Relaxed structures from a DFT study of the reaction O-Hf(NEtMe)3* + H2O → O-Hf(NEtMe)2(OH)* + HNEtMe (co-reactant's ligand exchange; following O-H* + Hf(NEtMe)4 → O-Hf(NEtMe)3* + HNEtMe; the grafted Hf is bonded to one O and one OH of the surface) on α-cristobalite SiO2(101) with 4.9 single silanols per nm²

They can include metastable forms and reference structures, such as a clean host or a free molecule. Learned potentials proposed many of the starting structures, and made any amorphous part.

A slab (C9H41HfN3O65Si32), relaxed in r2SCAN+rVV10 with the first 40 atoms held:
151
Lattice="12.8567 0 0 -2.0524 12.6918 0 0 0 27.5" pbc="T T F"
H 7.08 2.814 6
H 3.353 5.987 6
H -0.375 9.16 6
H 8.755 12.333 6
H 1.73 0.184 6.474
H 10.859 3.357 6.474
H 7.132 6.53 6.474
H 3.405 9.703 6.474
O 5.86 1.102 7.332
O 2.133 4.275 7.332
O 11.262 7.448 7.332
O 7.535 10.621 7.332
Si 6.589 2.542 7.355
Si 2.862 5.715 7.355
Si -0.866 8.888 7.355
Si 8.264 12.061 7.355
Si 2.254 0.295 7.843
O 9.267 0.518 7.773
Si 11.383 3.467 7.843
O 5.539 3.691 7.773
Si 7.656 6.64 7.843
O 1.812 6.864 7.773
Si 3.929 9.813 7.843
O 10.941 10.037 7.773
O 0 2.816 7.898
O 9.129 5.989 7.898
O 5.402 9.162 7.898
O 1.675 12.335 7.898
Si 5.232 0.017 8.345
O 2.383 1.84 8.29
Si 1.505 3.19 8.345
O 11.512 5.013 8.29
Si 10.634 6.363 8.345
O 7.785 8.186 8.29
Si 6.907 9.536 8.345
O 4.058 11.358 8.29
O 7.806 2.577 8.414
O 4.078 5.75 8.414
O 0.351 8.923 8.414
O 9.481 12.096 8.414
Si 1.653 8.067 8.849
Si 9.108 1.72 8.851
O 10.406 2.679 8.863
Si 5.378 4.889 8.852
O 6.677 5.85 8.864
O 2.955 9.021 8.864
Si 10.781 11.238 8.853
O -0.776 12.194 8.863
O 5.229 0.69 9.807
O 1.524 3.841 9.818
O 10.652 7.001 9.826
O 6.894 10.174 9.832
O 5.192 4.288 10.339
O 10.584 10.658 10.348
O 8.948 1.139 10.353
O 1.482 7.489 10.351
Si 4.546 0.438 11.245
O 0.067 2.185 11.241
O 9.155 5.375 11.248
O 1.741 11.697 11.192
Si 0.857 3.6 11.262
Si 9.972 6.773 11.267
O 5.472 8.536 11.309
Si 6.257 9.953 11.294
O 3.535 1.637 11.612
O -0.164 4.813 11.583
O 8.975 8 11.597
O 5.242 11.152 11.673
Si 9.431 1.383 11.882
Si 5.653 4.494 11.877
Si 1.924 7.707 11.889
Si 11.087 10.877 11.875
O 7.128 3.896 12.145
O -0.302 10.262 12.104
O 10.889 0.773 12.182
O 9.533 2.954 12.228
O 5.775 6.071 12.212
O 3.399 7.121 12.202
O -1.652 12.444 12.233
O 5.75 0.478 12.327
O 2.039 9.274 12.279
Si 12.449 1.138 12.391
O 2.008 3.626 12.39
Si 8.669 4.309 12.375
O 11.126 6.776 12.402
Si 4.964 7.444 12.397
O 7.438 9.988 12.398
Si 1.233 10.705 12.385
Si -0.4 5.919 12.743
Si 8.758 9.122 12.745
Si 5.016 12.352 12.732
O 8.362 0.616 12.832
Si 3.312 2.742 12.792
O 4.598 3.737 12.832
O 0.865 6.928 12.83
O 10.033 10.107 12.838
O 8.894 4.965 13.849
O 1.572 11.367 13.782
O -0.131 1.796 13.853
O 5.235 8.033 13.903
H 2.671 9.259 13.986
H 0.792 1.767 14.157
O 2.94 2.066 14.197
H 9.8 4.923 14.185
O -0.738 5.193 14.16
H 6.165 8.098 14.167
O 8.387 8.408 14.165
O 4.635 11.778 14.224
H 5.935 1.746 14.3
H -0.304 4.354 14.348
H 8.839 7.587 14.387
H 3.579 1.548 14.804
H 5.304 11.431 14.828
H 3.898 8.962 14.868
O 3.017 9.374 14.888
H -0.183 9.161 15.005
H -0.47 11.617 15.144
C 5.757 1.887 15.364
H 10.988 9.558 15.366
H 5.415 2.922 15.493
Hf 2.572 11.527 15.583
C -0.849 9.593 15.756
N 4.765 0.938 15.867
H 6.723 1.8 15.883
C -0.438 11.03 16.066
H 6.688 11.475 16.173
H -0.803 8.963 16.646
H 3.149 3.046 16.727
N 0.895 11.139 16.663
H -1.172 11.482 16.75
H 2.246 1.539 16.922
N 4.017 10.949 16.982
H 6.885 0.162 17.191
C 4.367 1.32 17.243
H 4.959 9.03 17.205
C 6.469 11.462 17.249
C 3.079 2.127 17.313
H 3.198 9.044 17.333
C 4.098 9.618 17.559
H 6.716 10.466 17.619
C 5.016 11.838 17.552
H 5.188 1.889 17.7
H 7.155 12.171 17.716
H 4.25 0.424 17.861
C 0.853 10.873 18.089
H 2.852 2.395 18.347
H 0.43 9.885 18.317
H 1.856 10.907 18.515
H 0.235 11.618 18.612
H 4.902 11.876 18.649
H 4.185 9.672 18.655

A slab (C9H41HfN3O65Si32), relaxed in r2SCAN+rVV10 with the first 40 atoms held:
151
Lattice="12.8567 0 0 -2.0524 12.6918 0 0 0 27.5" pbc="T T F"
H 7.08 2.814 6
H 3.353 5.987 6
H -0.375 9.16 6
H 8.755 12.333 6
H 1.73 0.184 6.474
H 10.859 3.357 6.474
H 7.132 6.53 6.474
H 3.405 9.703 6.474
O 5.86 1.102 7.332
O 2.133 4.275 7.332
O 11.262 7.448 7.332
O 7.535 10.621 7.332
Si 6.589 2.542 7.355
Si 2.862 5.715 7.355
Si -0.866 8.888 7.355
Si 8.264 12.061 7.355
Si 2.254 0.295 7.843
O 9.267 0.518 7.773
Si 11.383 3.467 7.843
O 5.539 3.691 7.773
Si 7.656 6.64 7.843
O 1.812 6.864 7.773
Si 3.929 9.813 7.843
O 10.941 10.037 7.773
O 0 2.816 7.898
O 9.129 5.989 7.898
O 5.402 9.162 7.898
O 1.675 12.335 7.898
Si 5.232 0.017 8.345
O 2.383 1.84 8.29
Si 1.505 3.19 8.345
O 11.512 5.013 8.29
Si 10.634 6.363 8.345
O 7.785 8.186 8.29
Si 6.907 9.536 8.345
O 4.058 11.358 8.29
O 7.806 2.577 8.414
O 4.078 5.75 8.414
O 0.351 8.923 8.414
O 9.481 12.096 8.414
Si 1.653 8.067 8.849
Si 9.108 1.72 8.85
O 10.406 2.679 8.863
Si 5.377 4.889 8.852
O 6.677 5.85 8.864
O 2.955 9.021 8.864
Si 10.781 11.238 8.852
O -0.776 12.194 8.863
O 5.233 0.69 9.807
O 1.524 3.841 9.817
O 10.648 7 9.828
O 6.893 10.174 9.832
O 5.191 4.287 10.338
O 10.589 10.655 10.347
O 8.948 1.134 10.35
O 1.482 7.489 10.35
Si 4.546 0.434 11.243
O 0.062 2.189 11.24
O 1.741 11.693 11.178
Si 0.856 3.601 11.262
O 9.155 5.377 11.257
Si 9.973 6.775 11.272
O 5.479 8.53 11.313
Si 6.258 9.95 11.295
O 3.536 1.633 11.613
O -0.162 4.817 11.584
O 8.978 8.003 11.606
O 5.239 11.146 11.673
Si 9.433 1.379 11.878
Si 5.653 4.49 11.876
Si 1.928 7.706 11.888
Si 11.094 10.88 11.872
O 7.128 3.888 12.14
O -0.297 10.263 12.106
O 10.89 0.768 12.178
O 9.535 2.95 12.219
O 5.778 6.066 12.214
O 3.403 7.118 12.197
O -1.645 12.448 12.224
O 5.746 0.463 12.332
O 2.046 9.274 12.276
Si 12.449 1.137 12.388
O 2.008 3.622 12.389
Si 8.668 4.303 12.376
O 11.129 6.778 12.404
Si 4.967 7.439 12.398
O 7.441 9.994 12.396
Si 1.241 10.705 12.377
Si -0.396 5.922 12.745
Si 8.761 9.131 12.748
Si 5.017 12.347 12.732
O 8.363 0.613 12.828
Si 3.311 2.738 12.793
O 4.598 3.733 12.831
O 0.869 6.93 12.831
O 10.038 10.114 12.838
O 1.591 11.377 13.767
O -0.132 1.79 13.851
O 8.886 4.944 13.857
O 5.233 8.025 13.906
H 2.687 9.272 13.982
H 0.79 1.76 14.156
O 2.94 2.064 14.198
H 9.792 4.91 14.192
O -0.731 5.197 14.162
H 6.162 8.089 14.174
O 8.385 8.436 14.175
O 4.67 11.768 14.234
H 5.935 1.757 14.278
H -0.291 4.363 14.355
H 8.877 7.654 14.444
H 3.585 1.548 14.807
H 5.395 11.542 14.827
H 3.895 8.974 14.889
O 3.016 9.389 14.89
H -0.103 9.095 14.971
H -0.485 11.542 15.051
C 5.756 1.901 15.342
H 11.044 9.435 15.279
H 5.409 2.935 15.466
Hf 2.556 11.535 15.587
C -0.806 9.517 15.695
N 4.769 0.95 15.848
H 6.722 1.824 15.863
C -0.46 10.976 15.985
H -0.76 8.908 16.6
N 0.849 11.146 16.619
H -1.231 11.413 16.637
H 3.273 3.126 16.736
H 7.154 0.049 16.793
H 2.283 1.675 16.927
N 3.97 10.989 17.026
H 6.081 11.266 16.988
H 4.885 9.08 17.117
C 4.39 1.325 17.23
C 3.153 2.208 17.316
C 5.149 11.778 17.307
H 3.14 9.114 17.365
C 4.064 9.652 17.595
H 5.244 1.829 17.703
H 4.216 0.424 17.825
C 0.766 10.918 18.05
H 0.361 9.926 18.292
H 2.952 2.482 18.354
H 5.28 12.002 18.373
H 1.753 10.991 18.505
H 0.113 11.662 18.532
C 4.288 9.611 19.106
H 5.271 9.991 19.385
H 4.22 8.583 19.466
H 3.536 10.206 19.627

A slab (C9H41HfN3O65Si32), relaxed in r2SCAN+rVV10 with the first 40 atoms held:
151
Lattice="12.8567 0 0 -2.0524 12.6918 0 0 0 27.5" pbc="T T F"
H 7.08 2.814 6
H 3.353 5.987 6
H -0.375 9.16 6
H 8.755 12.333 6
H 1.73 0.184 6.474
H 10.859 3.357 6.474
H 7.132 6.53 6.474
H 3.405 9.703 6.474
O 5.86 1.102 7.332
O 2.133 4.275 7.332
O 11.262 7.448 7.332
O 7.535 10.621 7.332
Si 6.589 2.542 7.355
Si 2.862 5.715 7.355
Si -0.866 8.888 7.355
Si 8.264 12.061 7.355
Si 2.254 0.295 7.843
O 9.267 0.518 7.773
Si 11.383 3.467 7.843
O 5.539 3.691 7.773
Si 7.656 6.64 7.843
O 1.812 6.864 7.773
Si 3.929 9.813 7.843
O 10.941 10.037 7.773
O 0 2.816 7.898
O 9.129 5.989 7.898
O 5.402 9.162 7.898
O 1.675 12.335 7.898
Si 5.232 0.017 8.345
O 2.383 1.84 8.29
Si 1.505 3.19 8.345
O 11.512 5.013 8.29
Si 10.634 6.363 8.345
O 7.785 8.186 8.29
Si 6.907 9.536 8.345
O 4.058 11.358 8.29
O 7.806 2.577 8.414
O 4.078 5.75 8.414
O 0.351 8.923 8.414
O 9.481 12.096 8.414
Si 1.653 8.067 8.847
Si 9.112 1.722 8.853
O 10.404 2.685 8.862
Si 5.375 4.885 8.858
O 6.674 5.849 8.863
O 2.955 9.022 8.865
Si 10.783 11.238 8.854
O -0.775 12.194 8.862
O 5.223 0.685 9.807
O 1.508 3.88 9.791
O 10.645 7.006 9.826
O 6.879 10.175 9.834
O 5.185 4.279 10.342
O 10.605 10.649 10.349
O 8.991 1.143 10.364
O 1.478 7.501 10.353
Si 4.508 0.516 11.243
O 0.065 2.247 11.249
Si 0.848 3.669 11.241
O 9.088 5.43 11.244
O 1.704 11.767 11.249
Si 9.94 6.806 11.257
O 5.427 8.578 11.336
Si 6.227 9.986 11.294
O 3.518 1.736 11.55
O -0.198 4.877 11.526
O 8.961 8.055 11.565
O 5.221 11.206 11.648
Si 9.449 1.433 11.895
Si 5.603 4.492 11.894
Si 1.894 7.732 11.894
Si 11.074 10.914 11.881
O 9.506 3.013 12.204
O 7.091 3.92 12.181
O 5.734 6.084 12.181
O 3.363 7.15 12.239
O -0.318 10.311 12.178
O -1.676 12.485 12.192
O 5.726 0.547 12.323
O 10.905 0.872 12.281
O 2.014 3.765 12.334
O 2.021 9.305 12.276
Si 12.489 1.206 12.424
Si 8.627 4.354 12.372
O 11.076 6.793 12.413
Si 4.935 7.454 12.397
O 7.406 10.025 12.401
Si 1.228 10.739 12.414
Si -0.433 5.943 12.719
Si 8.734 9.159 12.728
Si 4.998 12.419 12.692
O 8.354 0.665 12.827
Si 3.233 2.771 12.813
O 0.813 6.976 12.828
O 10.002 10.15 12.836
O 4.566 3.747 12.868
O 8.88 5.007 13.848
O 1.626 11.342 13.834
O 0.034 1.832 13.862
O 5.232 8.008 13.917
H 1.017 1.866 14.043
H 2.676 9.242 13.991
O 2.81 2.028 14.126
O -0.746 5.173 14.12
O 8.366 8.411 14.136
H 9.798 4.968 14.152
H 6.169 8.092 14.153
O 4.649 11.829 14.201
H -0.308 4.326 14.268
H 8.793 7.565 14.309
H 5.957 1.701 14.445
H 3.942 8.899 14.803
H 5.367 11.785 14.841
O 3.072 9.34 14.877
H -0.771 9.997 14.989
H 3.823 1.332 15.161
C 5.769 1.792 15.512
H 10.731 11.021 15.473
Hf 2.632 11.429 15.593
H -0.069 12.334 15.574
H 5.632 2.853 15.728
H 5.589 9.962 15.675
C -1.212 10.54 15.827
N 4.557 1.019 15.874
H 6.631 1.423 16.071
C -0.235 11.583 16.356
H 2.417 2.721 16.512
H -1.492 9.817 16.595
H 3.915 3.613 16.739
C 5.382 10.137 16.738
N 1.058 11.038 16.775
N 4.21 10.988 16.868
H 4.395 8.227 17.027
C 3.301 2.807 17.143
H 6.27 10.652 17.137
C 4.049 1.485 17.202
H -0.689 12.122 17.203
H 6.152 8.177 17.257
C 5.252 8.775 17.421
H 3.394 0.71 17.601
H 4.909 1.561 17.872
H 0.322 9.385 17.875
C 0.984 10.252 17.988
H 2.995 3.092 18.151
C 4.124 11.565 18.201
H 1.972 9.874 18.252
H 3.186 12.11 18.328
H 4.947 12.269 18.397
H 5.118 8.881 18.499
H 0.604 10.849 18.831
H 4.148 10.805 18.992

A slab (C9H41HfN3O65Si32), relaxed in r2SCAN+rVV10 with the first 40 atoms held:
151
Lattice="12.8567 0 0 -2.0524 12.6918 0 0 0 27.5" pbc="T T F"
H 7.08 2.814 6
H 3.353 5.987 6
H -0.375 9.16 6
H 8.755 12.333 6
H 1.73 0.184 6.474
H 10.859 3.357 6.474
H 7.132 6.53 6.474
H 3.405 9.703 6.474
O 5.86 1.102 7.332
O 2.133 4.275 7.332
O 11.262 7.448 7.332
O 7.535 10.621 7.332
Si 6.589 2.542 7.355
Si 2.862 5.715 7.355
Si -0.866 8.888 7.355
Si 8.264 12.061 7.355
Si 2.254 0.294 7.843
O 9.266 0.518 7.774
Si 11.383 3.467 7.843
O 5.539 3.691 7.774
Si 7.656 6.64 7.843
O 1.812 6.864 7.774
Si 3.929 9.813 7.843
O 10.942 10.037 7.774
O 0 2.816 7.898
O 9.129 5.989 7.898
O 5.402 9.162 7.898
O 1.675 12.335 7.898
Si 5.232 0.017 8.345
O 2.383 1.84 8.29
Si 1.505 3.19 8.345
O 11.512 5.013 8.29
Si 10.634 6.363 8.345
O 7.785 8.186 8.29
Si 6.907 9.536 8.345
O 4.058 11.358 8.29
O 7.806 2.577 8.414
O 4.078 5.75 8.414
O 0.351 8.923 8.414
O 9.48 12.096 8.414
Si 1.644 8.062 8.847
Si 9.107 1.721 8.853
O 10.408 2.676 8.864
Si 5.378 4.892 8.853
O 6.679 5.851 8.863
O 2.954 9.011 8.866
Si 10.786 11.239 8.851
O -0.775 12.2 8.863
O 5.242 0.681 9.815
O 1.543 3.828 9.824
O 10.654 7.01 9.824
O 6.899 10.145 9.845
O 5.208 4.308 10.348
O 1.379 7.46 10.318
O 8.941 1.149 10.359
O 10.632 10.662 10.352
O 0.109 2.14 11.228
O 9.237 5.32 11.236
O 1.824 11.646 11.212
Si 4.591 0.403 11.263
Si 0.891 3.559 11.268
Si 10.022 6.735 11.276
Si 6.304 9.916 11.325
O 5.528 8.507 11.401
O -0.143 4.752 11.612
O 3.563 1.579 11.661
O 8.994 7.922 11.664
O 5.294 11.117 11.711
Si 1.95 7.629 11.821
Si 9.447 1.357 11.885
Si 5.688 4.508 11.882
O 3.41 6.95 11.896
Si -1.689 10.861 11.87
O 10.912 0.731 12.13
O 7.167 3.895 12.119
O -0.224 10.244 12.108
O 2.124 9.185 12.199
O 9.559 2.919 12.276
O 5.801 6.065 12.284
O -1.605 12.424 12.266
O 5.793 0.453 12.352
Si 12.463 1.104 12.372
O 2.038 3.569 12.402
Si 8.706 4.287 12.372
O 11.192 6.754 12.39
Si 4.883 7.393 12.394
O 7.521 9.973 12.395
Si 1.342 10.595 12.366
O 8.396 0.584 12.847
Si 3.365 2.726 12.804
O 4.651 3.711 12.826
Si -0.349 5.883 12.752
O 0.932 6.866 12.829
Si 8.837 9.105 12.75
O 10.118 10.072 12.817
Si 5.052 12.313 12.766
O -0.179 1.785 13.839
O 8.908 4.984 13.836
O 1.69 11.236 13.782
O 4.764 7.907 13.911
H 0.721 1.742 14.195
H 6.176 1.816 14.21
H 9.815 4.969 14.173
O -0.701 5.176 14.178
O 8.571 8.479 14.244
O 3.054 2.1 14.252
H -0.329 4.3 14.332
H 8.612 7.519 14.324
H 5.344 8.569 14.328
O 4.676 11.731 14.256
H 5.298 11.083 14.653
H 3.773 1.733 14.864
H -0.219 12.6 14.91
H 2.615 8.725 14.966
H 7.186 9.38 15.017
H -1.058 10.263 15.127
O 6.3 9.745 15.224
H 10.49 11.448 15.208
C 6.114 1.94 15.289
H 5.917 3.004 15.467
Hf 2.533 11.782 15.501
H 7.098 1.706 15.718
C -1.48 11.075 15.724
N 5.054 1.108 15.861
C -0.459 12.195 15.897
C 2.262 8.599 15.992
H 2.099 7.532 16.144
H 1.301 9.109 16.106
H 6.146 9.609 16.164
H 1.136 0.328 16.471
N 0.783 11.782 16.539
H 11.055 10.665 16.682
H 3.984 3.486 16.764
N 3.564 10.543 16.765
H 4.212 8.545 16.901
H 2.763 2.239 17.025
C 3.282 9.137 16.981
C 4.787 1.527 17.251
C 3.728 2.614 17.37
H 4.735 12.119 17.525
H 5.73 1.872 17.698
C 4.482 11.077 17.744
H 4.468 0.667 17.85
H 5.435 10.517 17.783
C 0.6 11.441 17.932
H 2.92 8.982 18.012
H -0.069 10.582 18.076
H 3.622 2.938 18.408
H 1.557 11.183 18.39
H 0.17 12.283 18.499
H 4.074 11.037 18.767

A slab (C6H32HfN2O65Si32), relaxed in r2SCAN+rVV10 with the first 40 atoms held:
138
Lattice="12.8567 0 0 -2.0524 12.6918 0 0 0 27.5" pbc="T T F"
H 7.08 2.814 6
H 3.353 5.987 6
H -0.375 9.16 6
H 8.755 12.333 6
H 1.73 0.184 6.474
H 10.859 3.357 6.474
H 7.132 6.53 6.474
H 3.405 9.703 6.474
O 5.86 1.102 7.332
O 2.133 4.275 7.332
O 11.262 7.448 7.332
O 7.535 10.621 7.332
Si 6.589 2.542 7.355
Si 2.862 5.715 7.355
Si -0.866 8.888 7.355
Si 8.264 12.061 7.355
Si 2.254 0.295 7.843
O 9.267 0.518 7.773
Si 11.383 3.467 7.843
O 5.539 3.691 7.773
Si 7.656 6.64 7.843
O 1.812 6.864 7.773
Si 3.929 9.813 7.843
O 10.941 10.037 7.773
O 0 2.816 7.898
O 9.129 5.989 7.898
O 5.402 9.162 7.898
O 1.675 12.335 7.898
Si 5.232 0.017 8.345
O 2.383 1.84 8.29
Si 1.505 3.19 8.345
O 11.512 5.013 8.29
Si 10.634 6.363 8.345
O 7.785 8.186 8.29
Si 6.907 9.536 8.345
O 4.058 11.358 8.29
O 7.806 2.577 8.414
O 4.078 5.75 8.414
O 0.351 8.923 8.414
O 9.481 12.096 8.414
Si 1.65 8.062 8.849
Si 9.107 1.72 8.853
O 10.407 2.677 8.864
Si 5.379 4.893 8.851
O 6.68 5.85 8.862
O 2.95 9.022 8.863
Si 10.78 11.238 8.853
O -0.775 12.194 8.863
O 5.216 0.668 9.823
O 1.52 3.835 9.82
O 10.66 7.011 9.821
O 6.915 10.188 9.823
O 1.47 7.434 10.325
O 10.584 10.663 10.35
O 8.937 1.146 10.357
O 5.205 4.318 10.351
O 9.202 5.355 11.235
O 5.451 8.543 11.239
Si 4.554 0.463 11.281
O 0.09 2.174 11.262
Si 0.857 3.602 11.267
Si 9.986 6.772 11.26
Si 6.253 9.946 11.269
O 1.717 11.742 11.29
O 3.569 1.686 11.648
O -0.176 4.804 11.591
O 8.964 7.977 11.591
O 5.242 11.155 11.636
Si 9.421 1.371 11.888
Si 5.682 4.553 11.881
Si 1.943 7.686 11.853
Si 11.081 10.86 11.881
O 7.148 3.932 12.147
O 3.412 7.077 12.138
O 2.069 9.26 12.142
O -0.313 10.23 12.103
O 10.886 0.76 12.163
O 5.817 6.126 12.226
O 9.529 2.938 12.255
O -1.655 12.426 12.261
O 5.764 0.5 12.364
Si 12.442 1.121 12.395
O 2.013 3.659 12.391
Si 8.695 4.314 12.375
O 11.141 6.793 12.394
Si 4.954 7.481 12.368
O 7.419 9.962 12.391
Si 1.236 10.628 12.379
Si -0.388 5.932 12.737
Si 8.742 9.098 12.741
Si 5.015 12.324 12.724
O 8.357 0.596 12.839
Si 3.341 2.821 12.796
O 4.627 3.807 12.846
O 0.884 6.926 12.818
O 10.016 10.086 12.828
O 8.93 4.993 13.84
O 5.181 8.151 13.838
O 1.534 11.167 13.846
O -0.176 1.784 13.864
H 0.736 1.775 14.192
O 3.001 2.197 14.239
H 9.84 4.96 14.167
O -0.733 5.222 14.163
H 6.092 8.13 14.162
O 8.386 8.376 14.159
O 4.643 11.674 14.193
H 8.772 7.509 14.325
H -0.298 4.386 14.362
H 5.011 10.813 14.431
H 3.725 1.778 14.779
H 2.559 8.566 14.756
H -1.085 10.547 15.106
H 5.753 1.293 15.247
H 1.975 0.139 15.295
H 10.556 11.811 15.355
O 4.92 0.919 15.544
Hf 2.456 11.644 15.528
C 2.294 8.407 15.804
C -1.462 11.285 15.818
H 2.122 7.34 15.943
H 1.351 8.925 16.008
C -0.357 12.267 16.194
H 4.331 8.351 16.482
N 3.635 10.33 16.537
C 3.408 8.906 16.707
H 11.012 10.753 16.69
N 0.843 11.632 16.732
H 1.314 0.318 16.911
H 5.715 10.307 16.971
H 4.925 11.881 17.15
C 4.784 10.804 17.286
H 3.164 8.688 17.76
H -0.061 10.208 18.029
C 0.65 11.046 18.04
H 4.67 10.623 18.364
H 1.599 10.668 18.422
H 0.268 11.788 18.755

A slab (C6H32HfN2O65Si32), relaxed in r2SCAN+rVV10 with the first 40 atoms held:
138
Lattice="12.8567 0 0 -2.0524 12.6918 0 0 0 27.5" pbc="T T F"
H 7.08 2.814 6
H 3.353 5.987 6
H -0.375 9.16 6
H 8.755 12.333 6
H 1.73 0.184 6.474
H 10.859 3.357 6.474
H 7.132 6.53 6.474
H 3.405 9.703 6.474
O 5.86 1.102 7.332
O 2.133 4.275 7.332
O 11.262 7.448 7.332
O 7.535 10.621 7.332
Si 6.589 2.542 7.355
Si 2.862 5.715 7.355
Si -0.866 8.888 7.355
Si 8.264 12.061 7.355
Si 2.254 0.295 7.843
O 9.267 0.518 7.773
Si 11.383 3.467 7.843
O 5.539 3.691 7.773
Si 7.656 6.64 7.843
O 1.812 6.864 7.773
Si 3.929 9.813 7.843
O 10.941 10.037 7.773
O 0 2.816 7.898
O 9.129 5.989 7.898
O 5.402 9.162 7.898
O 1.675 12.335 7.898
Si 5.232 0.017 8.345
O 2.383 1.84 8.29
Si 1.505 3.19 8.345
O 11.512 5.013 8.29
Si 10.634 6.363 8.345
O 7.785 8.186 8.29
Si 6.907 9.536 8.345
O 4.058 11.358 8.29
O 7.806 2.577 8.414
O 4.078 5.75 8.414
O 0.351 8.923 8.414
O 9.481 12.096 8.414
Si 1.651 8.062 8.849
Si 9.107 1.72 8.852
O 10.407 2.677 8.864
Si 5.379 4.893 8.852
O 6.68 5.85 8.862
O 2.951 9.022 8.863
Si 10.78 11.237 8.853
O -0.775 12.194 8.863
O 5.219 0.67 9.822
O 1.52 3.838 9.819
O 10.659 7.01 9.821
O 6.913 10.189 9.823
O 1.472 7.435 10.326
O 10.581 10.662 10.35
O 8.938 1.144 10.356
O 5.205 4.317 10.351
O 9.199 5.36 11.24
O 5.46 8.542 11.246
Si 4.556 0.463 11.28
O 0.09 2.175 11.257
Si 0.857 3.603 11.265
Si 9.988 6.775 11.263
Si 6.257 9.948 11.272
O 1.724 11.74 11.286
O 3.567 1.683 11.645
O -0.176 4.804 11.592
O 8.971 7.984 11.595
O 5.242 11.153 11.641
Si 9.424 1.371 11.886
Si 5.683 4.549 11.881
Si 1.946 7.686 11.853
Si 11.085 10.862 11.879
O 7.149 3.929 12.147
O 3.416 7.078 12.138
O 2.073 9.26 12.145
O -0.308 10.231 12.094
O 10.889 0.761 12.16
O 9.532 2.939 12.249
O 5.817 6.121 12.227
O -1.65 12.428 12.254
O 5.766 0.504 12.363
Si 12.445 1.122 12.391
O 2.013 3.659 12.389
Si 8.695 4.313 12.376
O 11.144 6.794 12.395
Si 4.958 7.479 12.37
O 7.426 9.971 12.389
Si 1.239 10.628 12.376
Si -0.386 5.933 12.737
Si 8.748 9.106 12.743
Si 5.017 12.327 12.725
O 8.36 0.598 12.838
Si 3.339 2.818 12.793
O 4.627 3.801 12.846
O 0.888 6.926 12.817
O 10.025 10.093 12.836
O 8.93 4.983 13.844
O 5.185 8.144 13.842
O 1.534 11.171 13.842
O -0.169 1.785 13.859
H 0.744 1.776 14.183
O 2.993 2.189 14.234
H 9.841 4.952 14.169
O -0.728 5.226 14.165
H 6.098 8.13 14.161
O 8.387 8.388 14.161
O 4.642 11.683 14.197
H 8.782 7.527 14.336
H -0.288 4.393 14.366
H 5.016 10.827 14.442
H 2.53 8.577 14.743
H 3.716 1.767 14.773
H 5.744 1.289 15.242
H -0.187 12.633 15.204
O 4.911 0.918 15.544
Hf 2.445 11.644 15.53
C 2.283 8.398 15.792
H 2.125 7.326 15.915
H 1.338 8.902 16.019
H -1.214 11.695 16.272
C -0.345 12.373 16.259
H 4.33 8.349 16.439
N 3.617 10.32 16.533
H 0.51 1.45 16.613
C 3.406 8.893 16.686
N 0.833 11.657 16.739
C 1.383 0.95 17.041
H 2.228 1.64 17.016
H 5.699 10.32 16.964
H 4.888 11.88 17.163
C 4.761 10.799 17.286
H 3.181 8.658 17.739
H -0.246 10.36 18.005
C 0.632 11.024 18.024
H 1.152 0.726 18.083
H 1.506 10.426 18.286
H 4.651 10.604 18.362
H 0.475 11.748 18.833
